Relaxed surfaces of AsSbCd (I212121)

Miller indices refer to the conventional cell with roughly a = 8.4 Å, b = 8.0 Å, c = 4.8 Å. A slab's termination, or an adsorbate's site, needn't be the most stable one. Unless it was free, the lattice is the bulk crystal's, which may come from another functional.

A (110) slab (12 As, 12 Cd and 12 Sb atoms), relaxed in r2SCAN+rVV10 with the first 14 atoms held:
36
Lattice="6.3447 0 0 2.598 9.0028 0 0 0 31.8122" pbc="T T F"
Cd 1.831 2.783 13.001
Cd 6.302 7.285 13.001
Sb 3.929 1.635 14.628
Sb 2.055 6.136 14.628
As 6.72 4.117 14.847
As 4.846 8.618 14.847
Cd 6.311 0.605 15.906
Cd 4.437 5.107 15.906
As 3.531 2.79 16.965
As 8.003 7.291 16.965
Sb 0.914 3.021 17.184
Sb 5.386 7.522 17.184
Cd 3.451 0.817 18.811
Cd 1.578 5.318 18.811
Cd 6.862 4.921 8.001
Sb 6.686 8.267 8.742
As 0.711 1.42 8.947
Sb 2.508 3.328 8.883
As 4.96 6.278 9.016
Cd 2.572 7.158 10.102
Cd 5.012 2.491 10.269
As 1.957 4.722 11.112
As 3.809 0.259 11.176
Sb 5.65 5.057 11.303
Sb 1.178 0.477 11.377
Sb 3.648 4.147 20.5
Sb 8.076 8.759 20.502
As 1.974 2.083 20.719
As 6.525 6.606 20.678
Cd 4.154 7.574 21.049
Cd 6.054 3.131 21.967
As 3.207 5.559 22.779
As 5.238 0.736 22.913
Sb 2.604 0.698 22.968
Sb 6.921 5.641 23.08
Cd 2.968 3.238 23.789

A (110) slab (12 As, 12 Cd and 12 Sb atoms), relaxed in r2SCAN+rVV10:
36
Lattice="4.8756 0 0 0 11.7154 0 0 0 31.8122" pbc="T T F"
Cd 3.075 7.93 7.895
Sb 2.357 3.392 8.737
Sb 0.164 9.532 8.888
As 3.781 1.201 8.96
As 1.021 6.995 9.075
Cd 4.153 5.042 10.098
Cd 2.038 11.465 10.293
As 1.271 3.6 11.149
As 3.629 9.444 11.141
Sb 4.832 1.311 11.384
Sb 2.42 7.078 11.356
Cd 2.99 2.773 13.042
Cd 0.572 8.611 12.969
Sb 2.434 10.117 14.591
Sb 4.868 4.255 14.662
As 3.646 7.781 14.81
As 1.209 1.93 14.886
Cd 4.28 0.201 15.906
Cd 1.869 6.059 15.906
As 1.209 10.188 16.927
As 3.646 4.336 17.003
Sb 2.434 2.001 17.221
Sb 4.868 7.863 17.15
Cd 0.572 3.507 18.843
Cd 2.99 9.345 18.77
Sb 4.832 10.807 20.428
Sb 2.42 5.039 20.456
As 3.629 2.674 20.671
As 1.271 8.518 20.663
Cd 2.038 0.652 21.519
Cd 4.153 7.076 21.714
As 1.021 5.122 22.737
Sb 0.164 2.585 22.924
As 3.781 10.917 22.852
Sb 2.357 8.726 23.075
Cd 3.075 4.188 23.917

A (110) slab (6 As, 6 Cd and 6 Sb atoms), relaxed in r2SCAN+rVV10 with the first 6 atoms held:
18
Lattice="4.8756 0 0 2.4378 5.8577 0 0 0 30.1845" pbc="T T F"
Cd 3.01 2.76 13.001
Sb 4.876 4.255 14.628
As 1.219 1.928 14.847
Cd 4.304 0.201 15.906
As 3.657 4.332 16.965
Sb 2.438 2.005 17.184
Cd 0.93 0.981 7.737
Sb 2.473 3.329 8.659
As 3.527 0.924 9.08
Cd 4.197 5.025 10.374
As 6.119 3.336 11.018
Sb 4.801 1.082 11.437
Cd 5.461 3.54 18.867
Sb 2.467 4.956 20.487
As 3.678 2.583 20.612
Cd 1.994 0.79 21.895
Sb 4.958 2.697 22.907
As 6.231 4.956 22.885

A (110) slab (6 As, 6 Cd and 6 Sb atoms), relaxed in r2SCAN+rVV10 with the first 6 atoms held:
18
Lattice="4.8756 0 0 2.4378 5.8577 0 0 0 30.1845" pbc="T T F"
Cd 3.01 2.76 13.001
Sb 4.876 4.255 14.628
As 1.219 1.928 14.847
Cd 4.304 0.201 15.906
As 3.657 4.332 16.965
Sb 2.438 2.005 17.184
Cd 0.929 1.094 7.702
Sb 2.494 3.386 8.685
As 3.538 0.966 9.066
Cd 4.219 5.076 10.362
As 6.125 3.374 11.03
Sb 4.811 1.114 11.423
Cd 5.449 3.518 18.865
Sb 2.451 4.917 20.51
As 3.68 2.548 20.612
Cd 1.992 0.762 21.896
Sb 4.943 2.658 22.918
As 6.22 4.917 22.9

A (010) slab (16 As, 16 Cd and 16 Sb atoms), relaxed in r2SCAN+rVV10 with the first 24 atoms held:
48
Lattice="8.7919 0 0 0 9.7513 0 0 0 28.1634" pbc="T T F"
Sb 2.198 2.438 11.061
Sb 2.198 7.313 11.061
Cd 0 0.572 11.295
Cd 4.396 4.304 11.295
Cd 0 5.447 11.295
Cd 4.396 9.179 11.295
Sb 6.594 2.438 11.528
Sb 6.594 7.313 11.528
As 4.992 1.219 13.23
As 8.196 3.657 13.23
As 4.992 6.095 13.23
As 8.196 8.532 13.23
Sb 6.594 0 14.933
Sb 6.594 4.876 14.933
Cd 0 1.866 15.166
Cd 4.396 3.01 15.166
Cd 0 6.742 15.166
Cd 4.396 7.885 15.166
Sb 2.198 0 15.399
Sb 2.198 4.876 15.399
As 3.8 1.219 17.102
As 0.596 3.657 17.102
As 3.8 6.095 17.102
As 0.596 8.532 17.102
Sb 6.886 8.064 5.946
Cd 7.853 0.596 7.113
Sb 7.707 3.368 7.386
Cd 8.751 6.573 7.352
Sb 2.393 4.889 7.562
Cd 4.66 8.086 7.568
Sb 2.236 9.695 7.595
Cd 5.052 3.331 8.33
As 3.764 1.192 9.34
As 0.714 3.871 9.302
As 3.881 6.137 9.339
As 0.628 8.486 9.317
Sb 2.198 2.437 18.805
Sb 2.198 7.314 18.789
Cd 0.024 5.494 18.939
Cd 4.376 9.131 18.935
Sb 6.595 2.438 19.098
Cd 0.057 0.525 19.15
Cd 4.339 4.35 19.151
Sb 6.595 7.313 19.797
As 5.766 0.586 20.871
As 7.423 4.287 20.873
As 5.378 5.56 21.311
As 7.811 9.065 21.312
